Relaxed surfaces of F5Ca2As3Zn3Ba2 (P4/nmm)

Miller indices refer to the conventional cell with roughly a = 4.1 Å, c = 33.4 Å. A slab's termination, or an adsorbate's site, needn't be the most stable one. Unless it was free, the lattice is the bulk crystal's, which may come from another functional.

A (107) slab (24 As, 16 Ba, 16 Ca, 40 F and 24 Zn atoms), relaxed in r2SCAN with the first 56 atoms held:
120
Lattice="4.0869 0 0 0 44.1258 0 0 0 27.3535" pbc="T T F"
F 1.022 9.691 11.252
Zn 1.022 16.101 11.343
F 3.065 38.164 11.343
F 1.022 22.511 11.434
Ba 3.065 3.799 11.603
F 3.065 25.841 11.585
As 3.065 41.574 11.563
Zn 3.065 32.25 11.675
As 1.022 13.619 11.914
Ba 1.022 19.948 11.935
As 1.022 1.109 11.997
Ca 1.022 7.363 11.954
Ca 3.065 35.923 12.119
Ca 1.022 39.08 12.123
As 3.065 29.768 12.245
Ba 3.065 10.929 12.307
As 3.065 17.258 12.328
Ca 3.065 23.514 12.288
Ba 1.022 27.078 12.639
Zn 1.022 42.754 12.567
F 1.022 5.036 12.656
As 1.022 33.429 12.679
F 3.065 8.366 12.808
Zn 3.065 14.776 12.899
F 1.022 36.839 12.899
F 3.065 21.186 12.989
F 1.022 24.516 13.141
Zn 1.022 30.925 13.23
Zn 3.065 41.429 14.123
F 3.065 3.711 14.212
F 1.022 7.041 14.364
Zn 1.022 13.451 14.455
F 1.022 19.861 14.545
F 3.065 35.514 14.455
Ba 3.065 1.149 14.715
F 3.065 23.192 14.697
As 3.065 38.925 14.675
Zn 3.065 29.6 14.786
As 1.022 10.97 15.025
Ba 1.022 17.299 15.047
Ca 1.022 4.713 15.066
As 1.022 42.586 15.108
Ca 3.065 33.273 15.23
Ca 1.022 36.43 15.235
Ba 3.065 8.279 15.418
As 3.065 14.608 15.44
Ca 3.065 20.864 15.399
As 3.065 27.118 15.357
Zn 1.022 40.104 15.679
F 1.022 2.386 15.768
Ba 1.022 24.428 15.75
As 1.022 30.779 15.79
F 3.065 5.716 15.92
Zn 3.065 12.126 16.01
F 1.022 34.189 16.01
F 3.065 18.537 16.101
F 3.065 9.001 8.008
Zn 3.065 2.52 8.215
F 1.022 12.198 8.234
F 1.022 25.161 8.345
F 3.065 40.579 8.334
As 3.065 0.029 8.41
Ba 3.065 6.468 8.494
Zn 1.022 18.776 8.537
F 3.065 28.336 8.557
As 1.022 3.786 8.655
As 1.022 16.315 8.739
Ba 1.022 22.643 8.85
Zn 3.065 34.865 8.845
Ca 1.022 10.016 8.966
As 3.065 20.013 9.008
Ba 3.065 13.594 9.074
As 3.065 32.415 9.068
Ca 3.065 38.453 9.149
Ca 1.022 41.654 9.1
Ca 3.065 26.173 9.301
Zn 1.022 1.13 9.418
Ba 1.022 29.734 9.397
As 1.022 36.097 9.365
F 1.022 7.652 9.523
F 3.065 11.015 9.738
Zn 3.065 17.353 9.755
F 1.022 39.409 9.761
F 3.065 23.816 9.882
F 1.022 27.163 10.076
Zn 1.022 33.454 10.093
F 3.065 6.384 11.05
Zn 3.065 44.087 10.969
F 1.022 21.844 16.304
Zn 1.022 28.266 16.384
F 3.065 1.064 17.278
Zn 3.065 38.899 17.261
F 1.022 4.411 17.471
Zn 1.022 10.875 17.598
F 1.022 17.212 17.615
F 3.065 32.944 17.592
F 3.065 20.575 17.831
Zn 3.065 27.097 17.935
As 3.065 36.257 17.989
Ba 3.065 42.62 17.956
Ca 1.022 2.055 18.053
Ca 1.022 33.901 18.204
As 1.022 8.214 18.345
Ba 1.022 14.633 18.279
Ca 3.065 30.699 18.254
As 1.022 39.938 18.286
Ca 3.065 18.211 18.388
Ba 3.065 5.585 18.504
Zn 1.022 37.488 18.509
As 3.065 11.912 18.615
As 3.065 24.442 18.699
Zn 3.065 9.451 18.816
F 1.022 44.017 18.796
Ba 1.022 21.759 18.859
As 1.022 28.199 18.943
F 3.065 3.066 19.009
F 1.022 31.774 19.019
F 3.065 16.029 19.119
Zn 1.022 25.707 19.138
F 1.022 19.226 19.346

A (103) slab (18 As, 12 Ba, 12 Ca, 30 F and 18 Zn atoms), relaxed in r2SCAN with the first 40 atoms held:
90
Lattice="4.0869 0 0 0 35.7626 0 0 0 29.3802" pbc="T T F"
Ca 1.022 30.938 12.223
As 3.065 13.354 12.332
Zn 1.022 25.079 12.26
Ba 3.065 1.885 12.497
F 3.065 19.741 12.487
Ba 1.022 21.267 13.044
F 1.022 3.411 13.054
As 1.022 9.798 13.209
Ca 3.065 27.977 13.318
Zn 3.065 33.836 13.281
F 1.022 16.566 13.504
Zn 3.065 11.226 13.73
F 1.022 29.107 13.73
As 1.022 35.263 13.802
F 1.022 5.886 13.957
Ca 3.065 17.804 13.956
Zn 3.065 24.378 14.18
F 1.022 19.04 14.407
Ba 3.065 7.413 14.514
As 1.022 25.833 14.711
As 3.065 31.68 14.669
Ba 1.022 14.338 14.866
F 3.065 2.711 14.973
Zn 1.022 33.135 15.2
Ca 1.022 3.947 15.425
F 3.065 15.866 15.424
Zn 1.022 10.525 15.65
As 3.065 22.25 15.578
F 3.065 28.407 15.65
F 3.065 5.185 15.876
Zn 1.022 23.678 16.099
Ca 1.022 29.537 16.062
As 3.065 11.953 16.171
Ba 3.065 0.484 16.336
F 3.065 18.34 16.327
F 1.022 2.01 16.893
Ba 1.022 19.866 16.884
As 1.022 8.397 17.049
Zn 3.065 32.435 17.12
Ca 3.065 26.576 17.157
As 3.065 25.141 7.807
Zn 1.022 26.14 8.547
F 3.065 20.973 8.766
Ba 1.022 22.561 9.043
As 1.022 11.308 9.269
F 1.022 17.943 9.724
Ca 3.065 29.187 9.821
Zn 3.065 12.301 9.995
F 1.022 30.174 9.956
F 1.022 7.154 10.236
Ca 3.065 19.212 10.24
Zn 3.065 25.62 10.279
Ba 3.065 8.741 10.519
F 1.022 20.431 10.611
As 3.065 33.122 10.814
As 1.022 27.19 10.881
Ba 1.022 15.723 11.021
F 3.065 4.092 11.179
Zn 1.022 34.152 11.485
F 3.065 17.194 11.602
Ca 1.022 5.381 11.699
Zn 1.022 11.87 11.749
As 3.065 23.597 11.748
F 3.065 29.81 11.935
F 3.065 6.593 12.074
F 1.022 15.158 17.306
F 1.022 27.704 17.445
Zn 3.065 9.881 17.631
As 1.022 33.917 17.632
Ca 3.065 16.371 17.681
F 1.022 4.557 17.779
Zn 3.065 23.362 17.896
F 1.022 17.659 18.201
Ba 3.065 6.028 18.36
As 3.065 30.324 18.499
As 1.022 24.392 18.566
F 3.065 1.32 18.769
Ba 1.022 13.01 18.861
Ca 1.022 2.539 19.14
F 3.065 14.597 19.144
Zn 1.022 31.893 19.101
Zn 1.022 9.45 19.386
F 3.065 27.34 19.424
Ca 1.022 28.326 19.559
F 3.065 3.808 19.656
As 3.065 10.443 20.111
Ba 3.065 34.952 20.337
F 1.022 0.778 20.614
Zn 3.065 31.374 20.834
As 1.022 32.373 21.573

A (118) slab (30 As, 20 Ba, 20 Ca, 50 F and 30 Zn atoms), relaxed in r2SCAN:
150
Lattice="5.7798 0 0 0 40.7816 0 0 0 26.7977" pbc="T T F"
Ba 0 20.442 7.813
As 2.89 10.934 7.945
Ba 0 5.19 8.01
F 1.317 18.33 8.166
F 4.463 18.33 8.166
As 2.89 36.482 8.227
As 2.89 26.227 8.307
F 1.32 3.088 8.42
F 4.46 3.088 8.42
Zn 1.595 9.075 8.627
Zn 4.185 9.075 8.627
As 2.89 22.082 8.561
As 2.89 6.834 8.68
Ca 0 31.005 8.748
Zn 1.605 24.284 8.751
Zn 4.175 24.284 8.751
F 1.29 29.214 8.818
F 4.489 29.214 8.818
F 1.398 14.774 8.946
F 4.382 14.774 8.946
Ca 0 16.542 8.885
Zn 1.605 34.618 8.915
Zn 4.175 34.618 8.915
Ba 0 12.607 8.972
As 2.89 32.353 9.006
Ca 0 1.325 9.16
Ba 0 38.172 9.245
F 1.398 40.339 9.225
F 4.381 40.339 9.225
Ca 0 27.355 9.255
Ba 2.89 18.9 10.12
Ba 2.89 3.703 10.368
Ca 2.89 29.308 10.368
As 0 9.259 10.488
F 1.46 16.803 10.628
F 4.32 16.803 10.628
As 0 24.436 10.614
Ca 2.89 14.84 10.775
Zn 1.505 22.38 10.789
Zn 4.275 22.38 10.789
As 0 34.817 10.766
F 1.462 1.603 10.902
F 4.317 1.603 10.902
Zn 1.492 7.211 10.857
Zn 4.288 7.211 10.857
Ca 2.89 40.423 11.047
As 0 20.369 11.095
F 1.421 27.635 11.144
F 4.359 27.635 11.144
F 1.414 13.003 11.196
F 4.366 13.003 11.196
Zn 1.512 32.791 11.18
Zn 4.268 32.791 11.18
As 0 5.187 11.314
Ba 2.89 10.926 11.536
Ca 2.89 25.86 11.546
F 1.412 38.585 11.474
F 4.368 38.585 11.474
As 0 30.759 11.612
Ba 2.89 36.51 11.805
Ba 0 17.262 12.703
As 2.89 7.682 12.946
F 1.433 15.084 12.889
F 4.347 15.084 12.889
As 2.89 22.902 12.873
Ba 0 2.082 12.969
Ca 0 27.883 12.97
Zn 1.46 20.826 13.178
Zn 4.32 20.826 13.178
F 1.43 40.676 13.163
F 4.35 40.676 13.163
Ca 0 13.241 13.265
As 2.89 33.302 13.251
Zn 1.442 5.646 13.399
Zn 4.338 5.646 13.399
F 1.425 26.037 13.399
F 4.355 26.037 13.399
As 2.89 18.772 13.546
Ca 0 38.832 13.533
F 1.43 11.398 13.635
F 4.35 11.398 13.635
Zn 1.46 31.248 13.62
Zn 4.32 31.248 13.62
Ba 0 9.21 13.828
Ca 0 24.191 13.828
As 2.89 3.611 13.852
As 2.89 29.172 13.925
F 1.433 36.989 13.909
F 4.347 36.989 13.909
Ba 0 34.812 14.095
Ba 2.89 15.564 14.993
As 0 21.315 15.185
Ba 2.89 0.366 15.261
F 1.412 13.489 15.324
F 4.368 13.489 15.324
Ca 2.89 26.214 15.251
As 0 6.106 15.484
Zn 1.512 19.282 15.618
Zn 4.268 19.282 15.618
F 1.414 39.071 15.602
F 4.366 39.071 15.602
F 1.421 24.438 15.653
F 4.359 24.438 15.653
As 0 31.705 15.703
Ca 2.89 11.65 15.75
Zn 1.492 4.081 15.94
Zn 4.288 4.081 15.94
F 1.462 9.689 15.896
F 4.317 9.689 15.896
As 0 17.257 16.032
Zn 1.505 29.694 16.009
Zn 4.275 29.694 16.009
Ca 2.89 37.234 16.023
As 0 27.638 16.183
F 1.46 35.271 16.17
F 4.32 35.271 16.17
As 0 2.033 16.309
Ba 2.89 7.589 16.43
Ca 2.89 22.766 16.43
Ba 2.89 33.174 16.677
Ca 0 24.719 17.542
Ca 0 9.967 17.638
F 1.398 11.735 17.573
F 4.381 11.735 17.573
Ba 0 13.902 17.553
As 2.89 19.721 17.791
Ba 0 39.467 17.826
Zn 1.605 17.456 17.883
Zn 4.175 17.456 17.883
Ca 0 35.532 17.913
F 1.398 37.3 17.851
F 4.382 37.3 17.851
Ca 0 21.068 18.049
F 1.29 22.86 17.98
F 4.489 22.86 17.98
Zn 1.605 27.79 18.047
Zn 4.175 27.79 18.047
As 2.89 4.458 18.118
Zn 1.595 2.217 18.171
Zn 4.185 2.217 18.171
As 2.89 29.992 18.236
F 1.32 8.204 18.378
F 4.46 8.204 18.378
As 2.89 25.847 18.491
As 2.89 15.592 18.571
F 1.317 33.744 18.632
F 4.463 33.744 18.632
Ba 0 6.102 18.788
As 2.89 0.358 18.853
Ba 0 31.632 18.985
